Relaxed surfaces of KAlTe2 (C2/c)

Miller indices refer to the conventional cell with roughly a = 11.8 Å, b = 11.8 Å, c = 16.4 Å, beta = 100.3°. A slab's termination, or an adsorbate's site, needn't be the most stable one. Unless it was free, the lattice is the bulk crystal's, which may come from another functional.

A (001) slab (8 Al, 8 K and 16 Te atoms), relaxed in r2SCAN+rVV10:
32
Lattice="8.3569 0 0 0.0006 8.3569 0 0 0 29.7347" pbc="T T F"
Te 4.504 7.312 7.728
Te 4.426 3.134 7.779
K 8.143 3.134 8.736
K 8.112 7.312 8.907
Al 4.285 1.015 9.322
Al 4.285 5.253 9.323
Te 2.045 1.095 10.701
Te 2.045 5.173 10.701
Te 6.315 1.144 10.985
Te 6.316 5.123 10.985
Al 2.121 7.312 12.209
Al 6.231 7.312 12.377
K 0.071 3.133 13.042
K 4.122 3.135 12.989
Te 0.048 7.313 13.84
Te 4.12 7.311 13.912
Te 6.33 3.139 15.822
Te 2.046 3.136 15.894
K 2.022 7.317 16.693
K 6.328 7.315 16.746
Al 4.22 3.138 17.357
Al 8.33 3.137 17.526
Te 4.135 0.949 18.75
Te 4.134 5.327 18.75
Te 0.048 0.998 19.034
Te 0.048 5.277 19.034
Al 6.165 1.078 20.413
Al 6.165 5.197 20.412
K 2.338 3.138 20.827
K 2.308 7.316 20.999
Te 5.946 3.138 22.007
Te 6.025 7.316 21.955

A (110) slab (16 Al, 16 K and 32 Te atoms), relaxed in r2SCAN+rVV10 with the first 36 atoms held:
64
Lattice="8.3569 0 0 -2.0929 16.2435 0 0 0 33.4964" pbc="T T F"
Te -1.122 12.24 12.16
Te 3.206 12.243 12.165
Te 3.058 4 13.044
Te 7.386 4.003 13.049
Al 5.221 5.431 13.334
Te 1.043 8.989 13.773
K 5.224 9.774 13.864
K 1.036 14.093 14.44
K 5.228 14.189 14.442
Te 1.047 0.733 14.807
Te 5.219 0.689 14.807
Al 3.157 2.288 15.009
Al 7.287 2.283 15.009
K 1.051 5.838 15.463
Te 5.215 6.759 15.592
Al 1.043 10.272 16.067
Te -1.126 11.718 16.156
Te 3.21 11.722 16.153
Te 3.055 3.445 17.344
Te 7.39 3.449 17.341
Al 5.221 4.895 17.429
Te 1.049 8.408 17.904
K 5.214 9.329 18.033
Al -1.023 12.883 18.488
Al 3.108 12.879 18.488
Te 5.217 14.434 18.69
Te 1.046 14.478 18.69
K 1.036 0.978 19.054
K 5.228 1.074 19.057
K 1.041 5.393 19.633
Te 5.222 6.178 19.723
Al 1.044 9.735 20.162
Te -1.121 11.164 20.448
Te 3.206 11.166 20.452
Te 3.059 2.924 21.331
Te 7.386 2.926 21.336
Te -1.201 12.75 7.838
Te 3.222 12.869 7.786
Al 1.045 11.744 8.381
Te 1.202 9.511 9.607
K 5.097 10.261 9.697
Al -1.048 13.926 10.166
Al 3.115 13.929 10.169
Te 1.035 15.504 10.467
Te 5.21 15.471 10.518
K 0.378 6.672 11.302
K 1.047 1.705 11.444
K 5.213 1.828 11.411
Te 5.244 7.124 11.421
Al 1.047 10.811 11.906
Al 5.217 4.356 21.59
Te 1.02 8.043 22.075
K 1.052 13.339 22.086
K 5.217 13.462 22.052
K 5.887 8.495 22.194
Te -1.038 15.94 22.979
Te 3.136 15.907 23.03
Al 3.15 1.238 23.328
Al 7.312 1.241 23.33
K 1.168 4.906 23.8
Te 5.062 5.656 23.89
Al 5.22 3.423 25.115
Te 3.043 2.298 25.711
Te 7.465 2.417 25.659

A (11-1) slab (16 Al, 16 K and 32 Te atoms), relaxed in r2SCAN+rVV10 with the first 26 atoms held:
64
Lattice="8.3569 0 0 -2.0923 17.2832 0 0 0 31.0931" pbc="T T F"
Al 5.221 6.609 12.264
Al 1.044 12.167 12.342
Te 3.055 5.296 12.884
Te 7.39 5.297 12.88
K 1.037 16.276 13.019
K 5.229 16.362 12.975
Te 5.222 8.835 13.662
K 1.041 8.103 13.959
K 5.224 12.21 14.585
Te 1.044 11.477 14.881
K 5.228 4.036 15.524
K 1.036 3.951 15.569
Te -1.125 15.015 15.664
Te 3.21 15.016 15.659
Al 5.221 8.145 16.202
Al 1.044 13.703 16.279
Te 7.31 1.33 16.585
Te 3.139 1.369 16.564
Te 3.059 6.75 16.633
Te 7.386 6.755 16.636
Al -1.022 17.156 17.151
Al 3.108 17.152 17.153
Te 5.216 10.393 17.547
K 1.051 9.523 17.875
K 5.214 13.818 18.457
Te 1.05 12.948 18.785
Te -1.141 12.233 7.777
Te 3.237 12.169 7.808
K 1.034 0.927 8.168
Te 3.052 3.727 8.814
Te 7.432 3.779 8.822
Al 1.028 11.473 8.794
Al 5.227 4.962 9.073
Te 1.069 15.831 9.184
Te 5.211 15.793 9.176
Al 3.124 14.244 9.417
Al -1.024 14.275 9.441
Te 5.177 7.399 9.74
K 1.107 6.496 10.018
K 5.292 10.87 10.473
Te 0.963 9.947 10.883
Al 3.165 3.148 11.401
Al 7.292 3.151 11.399
Te 1.05 1.699 11.932
Te 3.231 13.475 11.93
Te -1.13 13.507 11.954
Te 5.228 1.737 12.137
Al 3.111 6.331 19.217
Al 7.306 6.279 19.206
Te 1.046 4.759 19.712
Te -1.146 16.569 19.709
Te 3.149 16.604 19.704
Te 5.192 4.787 19.845
K 7.303 2.065 19.948
K 3.089 1.966 20.026
Al 5.223 9.792 20.095
Al 1.005 15.128 20.291
Te -0.961 8.391 20.694
Te 3.007 8.463 20.696
Te 5.372 11.809 21.586
K 0.579 11.495 21.865
K 4.579 14.884 22.444
K 5.177 6.864 22.679
Te 1.062 14.796 22.786

A (111) slab (16 Al, 16 K and 32 Te atoms), relaxed in r2SCAN+rVV10 with the first 26 atoms held:
64
Lattice="8.3569 0 0 -2.0934 19.2007 0 0 0 28.4893" pbc="T T F"
Te 7.31 0.289 11.942
Te 3.138 0.329 11.961
Te -1.122 15.781 12.116
Te 3.205 15.782 12.122
Te 1.043 12.153 12.168
K 1.05 8.581 12.332
K 5.223 12.821 12.588
Te 5.215 9.355 12.846
Te 3.054 5.61 12.996
Te 7.39 5.615 12.995
K 1.036 2.646 13.474
K 5.228 2.732 13.518
Al 5.221 6.881 13.698
Al 1.043 12.32 14.791
K 1.036 16.468 14.972
K 5.228 16.555 15.015
Te -1.126 13.586 15.495
Te 3.209 13.59 15.493
Te 1.049 9.845 15.643
K 1.04 6.38 15.901
K 5.213 10.62 16.157
Te 5.221 7.048 16.322
Te 3.058 3.419 16.368
Te 7.386 3.419 16.373
Te -1.046 18.911 16.548
Te 3.125 18.871 16.529
Te -1.162 18.094 8.435
Te 3.212 18.147 8.432
Al 1.04 16.831 8.474
Te 1.135 14.343 8.634
K 3.091 1.746 8.718
K 7.3 1.857 8.712
K 0.571 10.8 8.876
K 5.126 14.925 9.055
Te 7.268 7.906 9.256
Te 3.007 8.074 9.33
Te 5.406 11.617 9.298
Te 1.038 4.223 9.712
Te 5.16 4.177 9.689
Al 5.203 9.229 10.195
Al 7.25 5.626 10.383
Al 3.124 5.729 10.371
Al 3.115 18.149 11.114
Al -1.034 18.151 11.117
Al 1.043 14.555 11.293
Al 5.221 4.645 17.196
Al 3.148 1.051 17.375
Al 7.297 1.05 17.372
Al 3.139 13.472 18.118
Al -0.987 13.575 18.106
Al 1.06 9.972 18.295
Te 1.104 15.024 18.801
Te 5.225 14.977 18.777
Te 0.857 7.583 19.191
Te 3.257 11.126 19.16
Te -1.004 11.295 19.233
K 1.137 4.276 19.434
K 5.692 8.401 19.614
K -1.037 17.344 19.777
K 3.172 17.454 19.772
Te 5.129 4.857 19.855
Al 5.224 2.369 20.015
Te 3.052 1.054 20.057
Te 7.425 1.107 20.054

A (110) slab (16 Al, 16 K and 32 Te atoms), relaxed in r2SCAN+rVV10:
64
Lattice="8.3569 0 0 -2.0929 16.2435 0 0 0 31.2557" pbc="T T F"
Te 3.024 5.029 7.621
Te 7.384 5.211 7.714
Te 0.949 10.343 8.361
Al 5.146 6.038 8.535
K 5.836 10.769 8.54
Te 5.235 1.864 9.643
Te 1.023 1.888 9.656
Al 3.135 3.444 9.686
Al 7.296 3.503 9.69
K 1.159 7.196 9.873
K 1.087 15.36 9.966
K 5.212 15.505 10.215
Te 4.912 7.896 10.301
Al 1.038 11.3 10.675
Te 3.245 12.754 10.921
Te -1.075 12.897 10.967
Te 3.037 4.59 12.03
Te 7.395 4.725 12.001
Al 5.178 6.059 12.194
Te 0.867 9.521 12.623
K 5.397 10.435 12.808
Al 3.134 13.909 13.276
Al -1.006 13.977 13.35
Te 1.09 15.551 13.581
K 1.042 2.128 13.678
K 5.223 2.247 13.66
Te 5.214 15.496 13.732
K 1.108 6.519 14.283
Te 5.157 7.317 14.478
Al 1.032 10.775 14.895
Te 3.209 12.174 15.207
Te -1.092 12.247 15.294
Te 7.356 3.996 15.961
Te 3.055 4.07 16.048
Al 5.232 5.469 16.36
Te 1.107 8.926 16.778
K 5.156 9.724 16.973
Te 1.05 0.747 17.524
K 1.041 13.996 17.596
K 5.222 14.115 17.578
Te 5.174 0.693 17.675
Al 7.27 2.267 17.905
Al 3.13 2.334 17.98
K 0.867 5.809 18.448
Te 5.397 6.722 18.633
Al 1.086 10.185 19.062
Te 3.227 11.653 19.226
Te -1.131 11.518 19.255
Te 7.339 3.346 20.289
Te 3.019 3.489 20.335
Al 5.226 4.943 20.58
K 1.052 0.739 21.041
Te 1.352 8.348 20.955
K 5.177 0.884 21.29
K 5.105 9.047 21.383
Al -1.031 12.741 21.566
Al 3.129 12.8 21.569
Te 1.029 14.38 21.613
Te 5.241 14.355 21.6
K 0.428 5.474 22.716
Al 1.118 10.206 22.72
Te 5.315 5.901 22.894
Te -1.12 11.032 23.541
Te 3.24 11.215 23.635

A (11-1) slab (16 Al, 16 K and 32 Te atoms), relaxed in r2SCAN+rVV10:
64
Lattice="8.3569 0 0 -2.0923 17.2832 0 0 0 32.3563" pbc="T T F"
Te 5.277 5.784 7.726
K 5.176 9 8.508
Te 3.206 11.953 9.613
Te -1.15 11.823 9.749
Al 5.249 5.229 10.131
K 1.067 1.048 10.465
K 5.175 1.075 10.514
Te 1.027 15.525 10.564
Al 1.081 11.187 10.743
Te 5.229 15.539 10.681
Te 7.337 3.693 10.758
Te 3.074 3.826 10.761
Al -1.038 14.043 11.188
Al 3.117 14.081 11.188
Te 5.429 7.415 11.664
K 0.858 6.419 11.786
K 5.066 10.755 12.531
Te 1.3 9.884 12.92
Al 7.267 3.185 13.296
Al 3.153 3.259 13.287
Te -1.097 13.493 13.738
Te 3.205 13.598 13.76
Te 1.057 1.791 14.015
Te 5.185 1.753 14.072
Al 5.251 6.669 14.135
Al 1.082 12.171 14.273
Te 3.041 5.432 14.742
Te 7.379 5.317 14.809
K 1.046 16.29 15.029
K 5.226 16.393 14.964
Te 5.274 8.877 15.589
K 0.937 8.073 15.896
K 5.328 12.24 16.461
Te 0.991 11.435 16.768
K 5.22 4.022 17.328
K 1.039 3.919 17.392
Te -1.114 14.996 17.547
Te 3.224 14.88 17.614
Al 5.183 8.141 18.084
Al 1.014 13.643 18.221
Te 7.301 1.238 18.341
Te 3.172 1.275 18.284
Te 3.06 6.714 18.596
Te 7.362 6.819 18.618
Al -1.002 17.127 19.06
Al 3.112 17.053 19.07
Te 4.965 10.428 19.437
K 1.199 9.557 19.825
K 5.407 13.893 20.57
Te 0.836 12.897 20.693
Al 3.148 6.232 21.168
Al 7.303 6.269 21.168
Al 5.184 9.125 21.613
Te 3.191 16.487 21.596
Te -1.072 16.619 21.598
Te 1.036 4.773 21.676
K 3.183 1.954 21.842
Te 5.238 4.787 21.793
K 7.29 1.981 21.891
Al 1.017 15.083 22.225
Te -0.942 8.489 22.608
Te 3.059 8.359 22.743
K 1.089 11.312 23.848
Te 0.988 14.528 24.63

A (001) slab (16 Al, 16 K and 32 Te atoms), relaxed in r2SCAN+rVV10 with the first 34 atoms held:
64
Lattice="8.3569 0 0 0.0006 8.3569 0 0 0 45.8428" pbc="T T F"
Te 4.185 7.308 13.901
Te 6.265 3.142 15.834
Te 2.094 3.136 15.878
K 2.083 7.317 16.668
K 6.275 7.306 16.764
Al 4.203 3.136 17.446
Al 8.334 3.136 17.441
Te 0.075 0.971 18.894
Te 4.105 0.967 18.891
Te 0.08 5.299 18.898
Te 4.101 5.302 18.894
Al 6.267 1.07 20.347
Al 6.268 5.2 20.343
K 2.097 3.129 21.025
K 2.087 7.321 21.121
Te 6.268 7.31 21.911
Te 6.262 3.138 21.955
Te 2.09 1.047 23.932
Te 2.096 5.218 23.888
K 6.27 1.036 24.722
K 6.26 5.228 24.818
Al 2.09 3.157 25.5
Al 2.09 7.287 25.495
Te 4.256 3.055 26.948
Te 8.277 3.058 26.945
Te 8.282 7.386 26.948
Te 4.253 7.39 26.952
Al 0.024 5.221 28.401
Al 4.154 5.221 28.397
K 2.083 1.051 29.079
K 6.275 1.04 29.175
Te 2.092 5.215 30.009
Te 6.264 5.221 29.965
Te 4.172 1.049 31.942
Te 4.526 7.111 7.732
Te 4.447 2.99 7.785
K 8.205 2.999 8.741
K 8.166 7.109 8.9
Al 4.315 0.843 9.285
Al 4.318 5.082 9.37
Te 2.073 0.924 10.65
Te 2.095 5.003 10.785
Te 6.372 0.975 10.905
Te 6.353 4.954 11.04
Al 2.164 7.188 12.222
Al 6.289 7.185 12.363
K 4.153 2.84 12.972
K 0.076 2.844 13.076
Te 0.087 7.283 13.85
Te 8.271 1.074 31.993
K 8.282 5.513 32.766
K 4.205 5.517 32.871
Al 2.069 1.172 33.479
Al 6.193 1.168 33.62
Te 2.005 3.403 34.803
Te 1.986 7.382 34.937
Te 6.263 3.354 35.058
Te 6.285 7.433 35.193
Al 4.039 3.274 36.473
Al 4.042 7.514 36.558
K 0.191 1.248 36.942
K 0.153 5.358 37.102
Te 3.831 1.246 38.111
Te 3.91 5.367 38.057
